Relaxed structures: Fd-3m C(100) on I41/a SrWO4(001)

9 cells of C(100) on 2 of SrWO4(001), with [011] along [110]; the film is strained by +1.3% and +1.3% in the plane and −0.2% along its normal. The learned potential PET-MAD placed the film on the substrate, for up to three pairs of terminations. DFT then relaxed up to 6 Å on each side of the interface, with the rest of the substrate held and the rest of the film rigid, and the same atoms of each slab alone.

The interface (C144H18O56Sr14W14), relaxed in r2SCAN+rVV10:
246
Lattice="5.4062 5.4062 0 -5.4062 5.4062 0 0 0 50.4" pbc="T T F"
O -0.857 1.18 7.536
O 0.85 4.234 7.534
O -0.857 6.586 7.536
O 0.85 9.64 7.534
Sr 2.697 2.704 8.486
W -0.005 5.408 8.535
W 5.401 5.408 8.535
Sr 2.697 8.11 8.486
O -1.295 4.533 9.452
O 4.111 4.533 9.452
O -4.118 6.281 9.454
O 1.288 6.281 9.454
O -1.272 1.89 10.441
O 1.267 3.517 10.442
O -1.272 7.296 10.441
O 1.267 8.923 10.442
W -0.002 2.703 11.403
Sr -2.705 5.406 11.415
Sr 2.701 5.406 11.415
W -0.002 8.109 11.403
O 0.777 1.449 12.402
O -0.78 3.958 12.403
O 0.777 6.856 12.402
O -0.779 9.364 12.403
O -3.48 3.975 13.402
O 1.926 3.975 13.402
O -1.926 6.837 13.402
O 3.48 6.837 13.402
Sr 0 0 14.391
W -2.703 2.703 14.391
W 2.703 2.703 14.391
Sr 0 5.406 14.391
O 1.431 1.926 15.379
O -1.431 3.48 15.379
O 1.431 7.332 15.379
O -1.431 8.886 15.379
O -3.975 4.629 16.363
O 1.431 4.629 16.363
O -1.431 6.183 16.363
O 3.975 6.183 16.363
Sr 0 2.703 17.351
W -2.703 5.406 17.351
W 2.703 5.406 17.351
Sr 0 8.109 17.351
O -1.926 4.134 18.34
O 3.48 4.134 18.34
O -3.48 6.678 18.34
O 1.926 6.678 18.34
O -0.777 1.272 19.323
O 0.777 4.134 19.323
O -0.777 6.679 19.323
O 0.777 9.54 19.323
W 0 0 20.312
Sr -2.703 2.703 20.312
Sr 2.703 2.703 20.312
W 0 5.406 20.312
O -1.272 4.629 21.3
O 4.134 4.629 21.3
O -4.134 6.183 21.3
O 1.272 6.183 21.3
O -1.292 7.358 22.18
O 1.318 8.965 22.185
O 1.295 3.373 22.499
O -1.219 1.9 22.688
W 0.014 8.16 23.111
Sr 2.651 5.346 23.33
Sr -2.731 5.568 23.321
W -0.014 2.848 23.595
O 0.771 6.835 24.005
O -0.741 9.414 24.115
O -0.783 4.297 24.253
O 0.747 1.831 24.889
O -3.607 4.683 25.375
O 2.044 4.118 25.518
O -2.022 6.871 25.528
O 3.277 7.466 25.785
Sr 4.847 5.448 26.181
Sr 0.134 5.689 26.154
O 0.606 7.999 26.264
W 2.365 2.526 26.485
W -3.228 3.307 26.459
O -1.605 8.872 27.307
O 0.483 3.458 27.382
O -1.898 4.642 27.372
C -3.348 7.031 28.365
C -1.56 5.118 28.53
C 0.292 3.352 28.605
C 1.693 8.367 28.585
C -1.195 9.088 28.632
C -0.046 10.201 28.616
C 0.526 7.207 28.71
C 2.454 5.525 28.774
C 3.445 6.509 28.785
C 1.157 2.396 29.335
C -2.469 6.073 29.26
C -0.654 4.241 29.367
C 4.707 5.924 29.432
C 2.853 7.752 29.429
C -0.585 7.885 29.447
C 1.062 9.541 29.423
C 3.041 4.294 29.457
C 1.196 6.1 29.463
C 0.226 1.488 30.247
C -3.389 5.099 30.218
C -1.548 6.958 30.241
C -1.588 3.294 30.256
C 2.075 3.35 30.264
C 0.274 5.144 30.282
C 0.25 8.725 30.434
C 3.87 5.108 30.46
C 2.034 6.939 30.465
C -2.47 4.221 31.149
C -0.662 2.407 31.158
C 1.153 4.227 31.175
C -4.267 6.012 31.151
C -0.66 6.032 31.166
C -2.456 7.83 31.161
C 2.953 6.023 31.283
C 1.137 7.829 31.286
C -0.645 9.621 31.284
C 0.243 3.318 32.065
C -1.562 5.122 32.06
C 2.044 5.118 32.111
C -3.361 6.921 32.059
C 0.234 6.921 32.11
C 3.854 6.93 32.109
C -1.56 8.719 32.107
C 2.048 8.734 32.106
C 0.253 10.532 32.108
C 1.144 2.418 32.979
C -0.658 4.221 32.979
C 2.946 4.221 32.979
C -2.46 6.023 32.979
C 1.144 6.023 32.979
C 4.748 6.023 32.979
C -0.658 7.825 32.979
C 2.946 7.825 32.979
C 1.144 9.627 32.979
C 0.243 1.518 33.867
C -1.559 3.32 33.867
C 2.045 3.32 33.867
C -3.361 5.122 33.867
C 0.243 5.122 33.867
C 3.847 5.122 33.867
C -1.559 6.924 33.867
C 2.045 6.924 33.867
C 0.243 8.726 33.867
C -0.658 2.418 34.755
C -2.46 4.221 34.755
C 1.144 4.221 34.755
C -4.262 6.023 34.755
C -0.658 6.023 34.755
C 2.946 6.023 34.755
C -2.46 7.825 34.755
C 1.144 7.825 34.755
C -0.658 9.627 34.755
C 0.243 3.32 35.642
C -1.559 5.122 35.642
C 2.045 5.122 35.642
C -3.361 6.924 35.642
C 0.243 6.924 35.642
C 3.847 6.924 35.642
C -1.559 8.726 35.642
C 2.045 8.726 35.642
C 0.243 10.528 35.642
C 1.144 2.418 36.53
C -0.658 4.221 36.53
C 2.946 4.221 36.53
C -2.46 6.023 36.53
C 1.144 6.023 36.53
C 4.748 6.023 36.53
C -0.658 7.825 36.53
C 2.946 7.825 36.53
C 1.144 9.627 36.53
C 0.243 1.518 37.418
C -1.559 3.32 37.418
C 2.045 3.32 37.418
C -3.361 5.122 37.418
C 0.243 5.122 37.418
C 3.847 5.122 37.418
C -1.559 6.924 37.418
C 2.045 6.924 37.418
C 0.243 8.726 37.418
C -0.657 2.418 38.301
C -2.459 4.221 38.301
C 1.145 4.221 38.301
C -4.261 6.023 38.301
C -0.657 6.023 38.301
C 2.947 6.023 38.301
C -2.459 7.825 38.301
C 1.145 7.825 38.301
C -0.657 9.627 38.301
C 0.243 3.32 39.187
C -1.559 5.122 39.187
C 2.045 5.122 39.187
C -3.361 6.924 39.187
C 0.243 6.924 39.187
C 3.847 6.924 39.187
C -1.559 8.726 39.187
C 2.045 8.726 39.187
C 0.243 10.528 39.187
C 1.145 2.421 40.067
C -0.657 4.223 40.067
C 2.947 4.223 40.067
C -2.459 6.025 40.067
C 1.145 6.025 40.067
C 4.749 6.025 40.067
C -0.657 7.827 40.067
C 2.947 7.827 40.067
C 1.145 9.629 40.067
C 0.247 1.523 40.965
C -1.555 3.325 40.965
C 2.049 3.325 40.965
C -3.357 5.127 40.965
C 0.247 5.127 40.965
C 3.851 5.127 40.965
C -1.555 6.929 40.965
C 2.049 6.929 40.965
C 0.247 8.731 40.965
C -0.764 2.314 41.797
C -2.566 4.116 41.797
C 1.038 4.116 41.797
C -4.368 5.918 41.797
C -0.764 5.918 41.797
C 2.84 5.918 41.797
C -2.566 7.72 41.797
C 1.038 7.72 41.797
C -0.764 9.522 41.797
H -1.478 1.605 42.053
H -3.28 3.407 42.053
H 0.324 3.407 42.053
H -5.082 5.21 42.053
H -1.478 5.21 42.053
H 2.126 5.21 42.053
H -3.28 7.012 42.053
H 0.324 7.012 42.053
H -1.478 8.814 42.053
H -0.474 2.6 42.809
H -2.276 4.402 42.809
H 1.328 4.402 42.809
H -4.078 6.205 42.809
H -0.474 6.205 42.809
H 3.13 6.205 42.809
H -2.276 8.007 42.809
H 1.328 8.007 42.809
H -0.474 9.809 42.809

The strained slab of Fd-3m C(100) alone (C144H18), relaxed in r2SCAN+rVV10:
162
Lattice="5.4062 5.4062 0 -5.4062 5.4062 0 0 0 28" pbc="T T F"
C 0.394 3.554 6.866
C -1.408 5.357 6.864
C -3.209 7.159 6.864
C 2.448 5.608 7.068
C 3.423 6.584 7.054
C 0.646 7.409 7.067
C 1.62 8.384 7.053
C -1.157 9.211 7.067
C -0.182 10.187 7.054
C 1.081 2.438 7.617
C -0.723 4.24 7.616
C -2.525 6.042 7.617
C 3.012 4.37 7.734
C 4.652 6.011 7.743
C 1.209 6.171 7.735
C 2.85 7.814 7.743
C -0.591 7.974 7.735
C 1.048 9.614 7.742
C 2.067 3.423 8.547
C 0.263 5.225 8.546
C -1.538 7.027 8.545
C 0.195 1.552 8.557
C -1.608 3.354 8.559
C -3.41 5.155 8.558
C 3.833 5.191 8.782
C 2.032 6.994 8.781
C 0.23 8.796 8.783
C -0.694 2.465 9.47
C -2.497 4.268 9.471
C 1.13 4.29 9.456
C -4.299 6.069 9.469
C -0.672 6.092 9.457
C -2.473 7.893 9.457
C 2.927 6.087 9.608
C 1.126 7.888 9.608
C -0.677 9.691 9.608
C -1.574 1.585 10.426
C -3.377 3.387 10.426
C 0.219 3.379 10.365
C -5.178 5.189 10.426
C -1.582 5.181 10.365
C 2.019 5.179 10.421
C -3.385 6.982 10.365
C 0.218 6.981 10.421
C -1.585 8.783 10.421
C 1.122 2.479 11.291
C -0.68 4.281 11.291
C 2.924 4.281 11.291
C -2.482 6.083 11.291
C 1.122 6.083 11.291
C 4.726 6.083 11.291
C -0.68 7.886 11.291
C 2.924 7.886 11.291
C 1.122 9.688 11.291
C 0.221 1.578 12.178
C -1.581 3.38 12.178
C 2.023 3.38 12.178
C -3.383 5.182 12.178
C 0.221 5.182 12.178
C 3.825 5.182 12.178
C -1.581 6.984 12.178
C 2.023 6.984 12.178
C 0.221 8.787 12.178
C -0.68 2.479 13.066
C -2.482 4.281 13.066
C 1.122 4.281 13.066
C -4.284 6.083 13.066
C -0.68 6.083 13.066
C 2.924 6.083 13.066
C -2.482 7.886 13.066
C 1.122 7.886 13.066
C -0.68 9.688 13.066
C 0.221 3.38 13.954
C -1.581 5.182 13.954
C 2.023 5.182 13.954
C -3.383 6.984 13.954
C 0.221 6.985 13.954
C 3.825 6.985 13.954
C -1.581 8.787 13.954
C 2.023 8.787 13.954
C 0.221 10.589 13.954
C 1.122 2.479 14.842
C -0.68 4.281 14.842
C 2.924 4.281 14.842
C -2.482 6.083 14.842
C 1.122 6.083 14.842
C 4.726 6.083 14.842
C -0.68 7.886 14.842
C 2.924 7.886 14.842
C 1.122 9.688 14.842
C 0.221 1.578 15.729
C -1.581 3.38 15.729
C 2.023 3.38 15.729
C -3.383 5.182 15.729
C 0.221 5.182 15.729
C 3.825 5.182 15.729
C -1.581 6.984 15.729
C 2.023 6.984 15.729
C 0.221 8.787 15.729
C -0.68 2.479 16.612
C -2.482 4.281 16.612
C 1.122 4.281 16.612
C -4.284 6.083 16.612
C -0.68 6.083 16.612
C 2.924 6.083 16.612
C -2.482 7.886 16.612
C 1.122 7.885 16.612
C -0.68 9.688 16.612
C 0.221 3.38 17.498
C -1.581 5.183 17.498
C 2.023 5.183 17.498
C -3.384 6.985 17.498
C 0.221 6.985 17.498
C 3.825 6.985 17.498
C -1.581 8.787 17.498
C 2.023 8.787 17.498
C 0.22 10.589 17.498
C -0.679 0.679 18.379
C -2.481 2.481 18.379
C 1.123 2.481 18.379
C -4.283 4.284 18.379
C -0.679 4.284 18.379
C 2.925 4.284 18.379
C -2.481 6.086 18.379
C 1.123 6.086 18.379
C -0.679 7.888 18.379
C 0.225 1.584 19.277
C -1.577 3.386 19.277
C 2.027 3.386 19.277
C -3.38 5.188 19.277
C 0.225 5.188 19.277
C 3.829 5.188 19.277
C -1.577 6.99 19.277
C 2.027 6.99 19.277
C 0.225 8.792 19.277
C -0.786 2.375 20.108
C -2.588 4.177 20.108
C 1.016 4.177 20.108
C -4.39 5.979 20.108
C -0.786 5.979 20.108
C 2.818 5.979 20.108
C -2.588 7.781 20.108
C 1.016 7.781 20.108
C -0.786 9.583 20.108
H -1.5 1.666 20.365
H -3.302 3.468 20.365
H 0.302 3.468 20.365
H -5.104 5.27 20.365
H -1.5 5.27 20.365
H 2.104 5.27 20.365
H -3.302 7.072 20.365
H 0.302 7.072 20.365
H -1.5 8.874 20.365
H -0.497 2.661 21.12
H -2.299 4.463 21.12
H 1.305 4.463 21.12
H -4.101 6.265 21.12
H -0.497 6.265 21.12
H 3.107 6.265 21.12
H -2.299 8.067 21.12
H 1.305 8.067 21.12
H -0.497 9.87 21.12
